Relaxed surfaces of Ta2V2C3 (C2/m)

Miller indices refer to the conventional cell with roughly a = 10.3 Å, b = 3.1 Å, c = 5.2 Å, beta = 105.7°. A slab's termination, or an adsorbate's site, needn't be the most stable one. Unless it was free, the lattice is the bulk crystal's, which may come from another functional.

A (31-1) slab (15 C, 10 Ta and 10 V atoms), relaxed in r2SCAN:
35
Lattice="6.0367 0 0 2.4709 5.9175 0 0 0 24.1318" pbc="T T F"
C 0.032 0.004 7.532
C 2.751 2.907 7.588
C 5.791 3.01 7.557
V 1.191 1.634 7.705
Ta 4.389 1.418 7.757
Ta 4.168 4.484 7.753
V 7.334 4.314 7.875
V 5.732 3.037 9.681
C 4.479 1.446 9.842
C 4.215 4.415 9.837
Ta 0.174 0.08 9.868
Ta 2.748 2.826 9.911
C 7.227 4.393 9.877
V 5.725 5.76 10.031
V 4.133 4.5 11.849
Ta 4.651 1.492 12.044
C 2.927 2.885 12.066
Ta 7.239 4.278 12.088
C 5.663 5.821 12.066
C 2.661 5.866 12.066
V 1.72 1.27 12.283
V 0.128 0.01 14.101
Ta 3.106 2.943 14.221
C 1.639 1.355 14.295
C 4.663 1.376 14.254
C 7.411 4.324 14.29
Ta 5.679 5.69 14.264
V 6.159 2.733 14.451
V 4.556 1.456 16.257
Ta 1.686 1.285 16.379
V 4.663 4.135 16.427
Ta 7.502 4.352 16.375
C 3.103 2.863 16.544
C 6.099 2.759 16.575
C 5.821 5.766 16.6

A (001) slab (9 C, 6 Ta and 6 V atoms), relaxed in r2SCAN:
21
Lattice="3.0638 0 0 1.5319 5.1586 0 0 0 28.4117" pbc="T T F"
V 3.064 2.407 7.579
C 1.532 3.651 7.872
Ta 3.064 5.106 8.533
C 3.064 1.417 9.21
Ta 1.532 2.792 10.019
C 3.064 4.311 10.484
V 3.064 0.413 10.965
V 3.064 3.891 12.461
C 1.532 5.13 12.941
Ta 1.532 1.484 13.481
C 3.064 2.887 14.206
Ta 1.532 4.289 14.93
C 1.532 0.643 15.47
V 3.064 1.882 15.95
V 1.532 0.201 17.447
C 3.064 1.462 17.928
Ta 1.532 2.981 18.393
C 3.064 4.356 19.202
Ta 3.064 0.667 19.878
C 1.532 2.122 20.54
V 3.064 3.366 20.833

A (201) slab (12 C, 8 Ta and 8 V atoms), relaxed in r2SCAN:
28
Lattice="3.0638 0 0 1.5319 8.2799 0 0 0 26.4502" pbc="T T F"
V 3.064 0.121 7.565
C 3.064 7.155 7.722
C 3.064 4.168 8.437
Ta 1.532 5.733 8.486
Ta 1.532 2.705 8.843
C 3.064 1.071 9.271
V 3.064 8.036 9.667
V 3.064 4.488 10.597
C 1.532 3.151 10.901
Ta 3.064 1.613 11.332
C 1.532 0.063 11.664
Ta 1.532 6.776 11.945
C 3.064 5.236 12.435
V 1.532 3.939 12.789
V 1.532 0.335 13.662
C 1.532 7.317 14.015
Ta 3.064 5.777 14.505
C 1.532 4.211 14.787
Ta 3.064 2.661 15.118
C 1.532 1.122 15.549
V 1.532 8.066 15.853
V 1.532 4.518 16.783
C 3.064 3.203 17.179
Ta 1.532 1.569 17.607
C 3.064 0.106 18.013
Ta 3.064 6.821 17.964
C 1.532 5.398 18.728
V 3.064 4.153 18.885

A (101) slab (18 C, 12 Ta and 12 V atoms), relaxed in r2SCAN:
42
Lattice="3.0638 0 0 0 12.7781 0 0 0 25.1954" pbc="T T F"
C 1.532 1.647 7.454
C 1.532 8.149 7.458
C 1.532 11.342 7.461
V 0 2.893 7.599
V 0 6.896 7.648
Ta 0 9.825 7.597
Ta 0 0.071 7.867
V 1.532 2.031 9.55
C 0 3.384 9.511
Ta 1.532 4.99 9.467
C 0 6.588 9.547
V 1.532 11.126 9.626
C 0 9.759 9.651
Ta 1.532 8.163 9.757
Ta 0 0.244 11.472
C 1.532 1.817 11.551
C 1.532 4.989 11.619
V 0 6.329 11.576
V 0 10.077 11.627
C 1.532 11.418 11.586
Ta 0 3.392 11.659
Ta 1.532 8.273 13.537
C 0 0.248 13.609
V 1.532 1.588 13.568
V 1.532 5.336 13.62
C 0 6.676 13.577
C 0 9.848 13.644
Ta 1.532 11.421 13.723
Ta 0 3.502 15.439
C 1.532 1.906 15.544
V 0 0.539 15.569
C 1.532 5.078 15.648
V 0 9.635 15.646
Ta 0 6.676 15.728
C 1.532 8.281 15.685
Ta 1.532 11.594 17.329
V 1.532 4.769 17.548
Ta 1.532 1.84 17.598
V 1.532 8.772 17.596
C 0 0.323 17.735
C 0 3.517 17.737
C 0 10.019 17.741
